Relaxed crystal structures

BaTeS3 (P21/m), relaxed in r2SCAN:
{"group": "P2_1/m", "cell": {"a": 5.83, "b": 6.919, "c": 8.107, "beta": 114.78}, "sites": [["Ba", "2e", 0.375, 0.25, 0.7014], ["Te", "2e", 0.0946, 0.25, 0.1403], ["S", "2e", 0.4916, 0.25, 0.1311], ["S", "4f", 0.1442, -0.017, 0.3315]]}

Hg6TaTe4F9 (P3m1), relaxed in r2SCAN:
{"group": "P3m1", "cell": {"a": 7.901, "c": 9.684}, "sites": [["Hg", "3d", 0.4897, 0.5103, 0], ["Hg", "3d", 0.4955, 0.5045, 0.4877], ["Ta", "1a", 0, 0, 0.4918], ["Te", "1b", "1/3", "2/3", 0.3263], ["Te", "1b", "1/3", "2/3", 0.8237], ["Te", "1c", "2/3", "1/3", 0.1235], ["Te", "1c", "2/3", "1/3", 0.6341], ["F", "3d", 0.1132, 0.8868, 0.6083], ["F", "3d", 0.1984, 0.8016, 0.1357], ["F", "3d", 0.8843, 0.1157, 0.3834]]}

Hg3SiTe2F6 (P-3m1), no spin, relaxed in r2SCAN:
{"group": "P-3m1", "cell": {"a": 7.416, "c": 5.062}, "sites": [["Hg", "3e", 0.5, 0, 0], ["Si", "1a", 0, 0, 0], ["Te", "2d", "1/3", "2/3", 0.3171], ["F", "6i", 0.1089, 0.8911, 0.8076]]}

Hg6(PF6)Te4F3 (P3m1), relaxed in r2SCAN:
{"group": "P3m1", "cell": {"a": 7.777, "c": 9.802}, "sites": [["Hg", "3d", 0.49, 0.51, 0], ["Hg", "3d", 0.4949, 0.5051, 0.4923], ["P", "1a", 0, 0, 0.5237], ["Te", "1b", "1/3", "2/3", 0.3278], ["Te", "1b", "1/3", "2/3", 0.8229], ["Te", "1c", "2/3", "1/3", 0.1278], ["Te", "1c", "2/3", "1/3", 0.6401], ["F", "3d", 0.0982, 0.9018, 0.6193], ["F", "3d", 0.1986, 0.8014, 0.1364], ["F", "3d", 0.9021, 0.0979, 0.4284]]}

Hg6TaTe4F9 (R3), relaxed in r2SCAN:
{"group": "R3", "cell": {"a": 15.273, "c": 9.242}, "sites": [["Hg", "9b", 0.9375, 0.1082, 0.37], ["Hg", "9b", 0.7395, 0.7246, 0.0078], ["Te", "3a", 0, 0, 0.5256], ["Te", "9b", 0.8339, 0.169, 0.201], ["Ta", "3a", 0, 0, -0.0033], ["F", "9b", 0.8838, 0.9441, 0.1217], ["F", "9b", 0.1187, 0.0592, 0.8821], ["F", "9b", 0.7294, 0.7563, 0.4817]]}

Hg6(PF6)Te4F3 (P1), relaxed in r2SCAN:
{"group": "P1", "cell": {"a": 7.019, "b": 7.482, "c": 11.051, "alpha": 91.55, "beta": 89.17, "gamma": 85.97}, "sites": [["Hg", "1a", 0.025, 0.025, 0], ["Hg", "1a", 0.4784, 0.4683, -0.008], ["Hg", "1a", 0.2563, 0.2527, 0.236], ["Hg", "1a", 0.2545, 0.7543, 0.2306], ["Hg", "1a", 0.7824, 0.2478, 0.757], ["Hg", "1a", 0.7804, 0.7591, 0.76], ["Te", "1a", -0.0197, 0.0232, 0.2459], ["Te", "1a", 0.5279, 0.4861, 0.2392], ["Te", "1a", 0.0603, -0.0182, 0.7546], ["Te", "1a", 0.5154, 0.5215, 0.7487], ["P", "1a", 0.5194, -0.0007, 0.5018], ["F", "1a", 0.5231, -0.015, 0.3547], ["F", "1a", 0.5173, 0.0135, 0.6505], ["F", "1a", 0.6648, 0.1565, 0.4978], ["F", "1a", 0.3755, 0.8416, 0.5071], ["F", "1a", 0.3409, 0.1465, 0.5], ["F", "1a", 0.6993, 0.8517, 0.5058], ["F", "1a", 0.2264, 0.2764, 0.0156], ["F", "1a", 0.2475, 0.7407, 0.0174], ["F", "1a", 0.7089, 0.1934, 0.9604]]}

Hg6(PF6)Te4F3 (R3), no spin, relaxed in r2SCAN:
{"group": "R3", "cell": {"a": 15.014, "c": 9.085}, "sites": [["Hg", "9b", 0.9332, 0.1054, 0.37], ["Hg", "9b", 0.7441, 0.7268, 0.0032], ["Te", "3a", 0, 0, 0.5324], ["Te", "9b", 0.8276, 0.1667, 0.1984], ["P", "3a", 0, 0, 0.0045], ["F", "9b", 0.8985, 0.95, 0.1099], ["F", "9b", 0.1017, 0.051, 0.9037], ["F", "9b", 0.7254, 0.7592, 0.4696]]}

Hg6(PF6)Te4F3 (R3), relaxed in r2SCAN:
{"group": "R3", "cell": {"a": 15.012, "c": 9.087}, "sites": [["Hg", "9b", 0.9332, 0.1054, 0.37], ["Hg", "9b", 0.7441, 0.7268, 0.0032], ["Te", "3a", 0, 0, 0.5322], ["Te", "9b", 0.8275, 0.1668, 0.1985], ["P", "3a", 0, 0, 0.0047], ["F", "9b", 0.8985, 0.95, 0.1099], ["F", "9b", 0.1017, 0.051, 0.9038], ["F", "9b", 0.7254, 0.7593, 0.4695]]}

Hg6(PF6)Te4F3 (I4/m), relaxed in r2SCAN:
{"group": "I4/m", "cell": {"a": 14.008, "c": 9.61}, "sites": [["Hg", "8h", 0.2415, 0.0966, 0], ["Hg", "16i", 0.0693, 0.1679, 0.2602], ["Te", "16i", 0.2501, 0.1046, 0.28], ["P", "4c", 0.5, 0, 0], ["F", "8h", 0.0691, 0.1761, 0], ["F", "4e", 0, 0, 0.2707], ["F", "8h", 0.4631, 0.1104, 0], ["F", "16i", 0.4223, -0.0256, 0.1183]]}

Hg6(PF6)Te4F3 (R-3), relaxed in r2SCAN:
{"group": "R-3", "cell": {"a": 12.805, "c": 23.545}, "sites": [["Hg", "18f", 0.1679, 0.0157, 0.123], ["Hg", "18f", 0.3271, 0.1838, -0.0016], ["Te", "6c", 0, 0, 0.1974], ["Te", "18f", 0.3573, 0.0317, 0.0659], ["P", "6c", 0, 0, 0.374], ["F", "18f", 0.1597, 0.1762, 0.0663], ["F", "18f", 0.0386, 0.1169, 0.3333], ["F", "18f", 0.1174, 0.0787, 0.4125]]}
